Relaxed structures: I41/amd Sn(110) on Pm-3m Ti3AlN(100)

5 cells of Sn(110) on 4 of Ti3AlN(100), with [1-10] along [010]; the film is strained by +3.2% and −0.4% in the plane and −0.7% along its normal. The learned potential PET-MAD placed the film on the substrate, for up to three pairs of terminations. DFT then relaxed up to 6 Å on each side of the interface, with the rest of the substrate held and the rest of the film rigid, and the same atoms of each slab alone.

The interface (Al12N12Sn30Ti36), relaxed in r2SCAN+rVV10:
90
Lattice="-8.2193 0 0 -4.1096 -8.2193 0 0 0 35.84" pbc="T T F"
Al -8.218 -8.217 6.643
Al -4.108 -8.217 6.643
Ti -10.277 -6.162 6.578
Ti -6.167 -6.162 6.578
Al -8.218 -4.107 6.643
Al -4.108 -4.107 6.643
Ti -6.167 -2.053 6.578
Ti -2.058 -2.053 6.578
N -10.273 -6.164 8.586
Ti -8.22 -6.165 8.596
N -6.163 -6.164 8.586
Ti -4.111 -6.165 8.596
Ti -10.273 -4.109 8.599
Ti -6.164 -4.109 8.599
Ti -8.22 -2.055 8.596
N -6.163 -2.055 8.586
Ti -4.111 -2.055 8.596
N -2.054 -2.055 8.586
Ti -6.163 0 8.599
Ti -2.054 0 8.599
Ti -10.272 -6.163 10.637
Ti -6.163 -6.163 10.637
Ti -6.163 -2.054 10.637
Ti -2.053 -2.054 10.637
Al -12.327 -8.218 10.656
Al -8.217 -8.218 10.656
Al -8.217 -4.109 10.656
Al -4.107 -4.109 10.656
Ti -6.141 -4.101 12.617
Ti -2.08 -4.102 12.618
N -10.274 -6.165 12.671
N -6.158 -6.167 12.672
Ti -8.217 -6.114 12.694
Ti -8.222 -2.086 12.701
N -6.165 -2.039 12.672
N -2.061 -2.037 12.673
Ti -10.272 -8.213 12.809
Ti -6.171 -8.213 12.812
Ti -4.106 -6.146 12.761
Ti -4.113 -2.062 12.751
Ti -10.242 -5.973 14.728
Ti -6.199 -5.96 14.724
Al -8.224 -4.091 14.729
Ti -6.19 -2.22 14.732
Ti -2.046 -2.225 14.732
Al -8.225 -8.164 14.756
Al -4.112 -4.097 14.796
Al -8.224 -0.034 14.754
Ti -6.18 -8.19 16.729
Ti -4.129 -6.317 16.726
Ti -10.279 -8.196 16.758
N -10.289 -6.118 16.78
N -6.187 -6.12 16.779
N -6.163 -2.055 16.782
N -2.054 -2.053 16.782
Ti -4.106 -1.856 16.766
Ti -8.228 -5.942 16.905
Ti -8.227 -2.22 16.896
Ti -5.868 -4.095 17.117
Ti -2.364 -4.083 17.128
Sn -8.223 -7.858 18.965
Sn -8.213 -4.077 19.011
Sn -8.283 -0.314 18.95
Sn -4.279 -5.577 19.392
Sn -4.01 -2.599 19.462
Sn -10.348 -8.085 21.081
Sn -10.263 -4.772 21.114
Sn -6.436 -6.471 21.162
Sn -6.336 -3.128 21.185
Sn -1.96 -1.352 21.214
Sn -4.242 -4.105 23.242
Sn -4.259 -7.289 23.27
Sn -8.358 -5.778 23.336
Sn -8.357 -2.413 23.326
Sn -4.234 -0.845 23.281
Sn -6.307 -8.181 25.3
Sn -10.417 -6.537 25.3
Sn -6.307 -4.893 25.3
Sn -2.197 -3.249 25.3
Sn -6.307 -1.605 25.3
Sn -8.361 -7.373 27.398
Sn -4.251 -5.73 27.398
Sn -8.361 -4.086 27.398
Sn -4.251 -2.442 27.398
Sn -8.361 -0.798 27.398
Sn -10.422 -8.175 29.376
Sn -6.312 -6.531 29.376
Sn -10.422 -4.887 29.376
Sn -6.312 -3.243 29.376
Sn -2.203 -1.6 29.376

The strained slab of I41/amd Sn(110) alone (Sn30), relaxed in r2SCAN+rVV10:
30
Lattice="-8.2193 0 0 -4.1096 -8.2193 0 0 0 24" pbc="T T F"
Sn -8.132 -7.688 6.943
Sn -4.021 -6.049 6.944
Sn -8.128 -4.405 6.943
Sn -4.017 -2.755 6.942
Sn -8.13 -1.108 6.941
Sn -10.445 -7.782 8.826
Sn -6.335 -6.14 8.825
Sn -10.445 -4.496 8.822
Sn -6.335 -2.849 8.819
Sn -2.225 -1.204 8.822
Sn -4.328 -7.503 11.015
Sn -8.439 -5.857 11.014
Sn -4.33 -4.213 11.011
Sn -8.44 -2.571 11.011
Sn -4.329 -0.928 11.013
Sn -6.614 -7.744 12.989
Sn -10.723 -6.1 12.989
Sn -6.614 -4.456 12.989
Sn -2.504 -2.812 12.989
Sn -6.614 -1.168 12.989
Sn -8.668 -6.936 15.087
Sn -4.558 -5.293 15.087
Sn -8.668 -3.649 15.087
Sn -4.558 -2.005 15.087
Sn -0.449 -0.361 15.087
Sn -10.729 -7.738 17.065
Sn -6.619 -6.094 17.065
Sn -2.509 -4.45 17.065
Sn -6.619 -2.806 17.065
Sn -2.509 -1.163 17.065

The interface (Al12N12Sn30Ti36), relaxed in r2SCAN+rVV10:
90
Lattice="-8.2193 0 0 -4.1096 -8.2193 0 0 0 35.84" pbc="T T F"
N -10.275 -6.165 6.601
N -6.165 -6.165 6.601
N -6.165 -2.055 6.601
N -2.056 -2.055 6.601
Ti -8.223 -6.162 6.934
Ti -4.113 -6.162 6.934
Ti -6.168 -4.11 6.937
Ti -2.058 -4.11 6.937
Ti -8.223 -2.053 6.934
Ti -4.113 -2.053 6.934
Ti -6.168 0 6.937
Ti -2.058 0 6.937
Al -8.221 -8.217 8.793
Al -4.111 -8.217 8.793
Ti -10.277 -6.162 8.801
Ti -6.167 -6.162 8.801
Al -8.221 -4.108 8.793
Al -4.111 -4.108 8.793
Ti -6.167 -2.052 8.801
Ti -2.057 -2.052 8.801
Ti -10.275 -8.218 10.85
Ti -6.165 -8.218 10.85
Ti -8.224 -6.167 10.849
Ti -4.115 -6.167 10.849
Ti -6.165 -4.109 10.85
Ti -2.056 -4.109 10.85
Ti -8.224 -2.057 10.849
Ti -4.115 -2.057 10.849
N -10.278 -6.164 10.852
N -6.168 -6.164 10.852
N -6.168 -2.054 10.852
N -2.058 -2.054 10.852
Al -8.223 -8.218 12.915
Al -4.113 -8.216 12.898
Ti -10.28 -6.129 12.914
Ti -6.168 -6.119 12.915
Al -8.224 -4.103 12.914
Al -4.114 -4.115 12.913
Ti -6.165 -2.102 12.914
Ti -2.062 -2.096 12.908
Ti -10.324 -8.213 14.905
Ti -6.128 -8.216 14.897
Ti -8.227 -6.143 14.916
Ti -4.121 -6.14 14.939
Ti -8.218 -2.075 14.933
Ti -4.116 -2.078 14.92
N -10.29 -6.161 15.002
N -6.167 -6.162 14.999
Ti -6.169 -4.103 14.993
Ti -2.057 -4.112 14.978
N -2.053 -2.054 14.985
N -6.173 -2.044 15
Al -4.096 -0.002 16.677
Al -4.125 -8.211 16.941
Al -4.106 -4.19 16.907
Al -8.231 -4.025 16.888
Ti -6.35 -6.21 17.036
Ti -6.007 -1.962 17.044
Ti -2.209 -2.026 17.029
Ti -10.1 -6.222 17.053
Sn -4.19 -6.255 19.014
Sn -8.211 -1.892 19.031
Sn -8.515 -8.121 19.308
Sn -4.296 -2.975 19.331
Sn -8.092 -5.061 19.392
Sn -6.214 -7.315 21.14
Sn -10.411 -5.65 21.175
Sn -2.112 -2.29 21.187
Sn -6.477 -0.734 21.3
Sn -6.205 -3.932 21.399
Sn -8.351 -6.603 23.328
Sn -4.274 -1.572 23.33
Sn -4.29 -8.139 23.446
Sn -4.232 -4.964 23.407
Sn -8.399 -3.306 23.391
Sn -10.454 -7.323 25.388
Sn -6.344 -5.679 25.388
Sn -2.235 -4.035 25.388
Sn -6.344 -2.391 25.388
Sn -2.235 -0.747 25.388
Sn -8.398 -8.159 27.486
Sn -4.289 -6.516 27.486
Sn -8.398 -4.872 27.486
Sn -4.289 -3.228 27.486
Sn -8.398 -1.584 27.486
Sn -6.35 -7.317 29.465
Sn -10.459 -5.673 29.465
Sn -6.35 -4.029 29.465
Sn -2.24 -2.386 29.465
Sn -6.35 -0.742 29.465
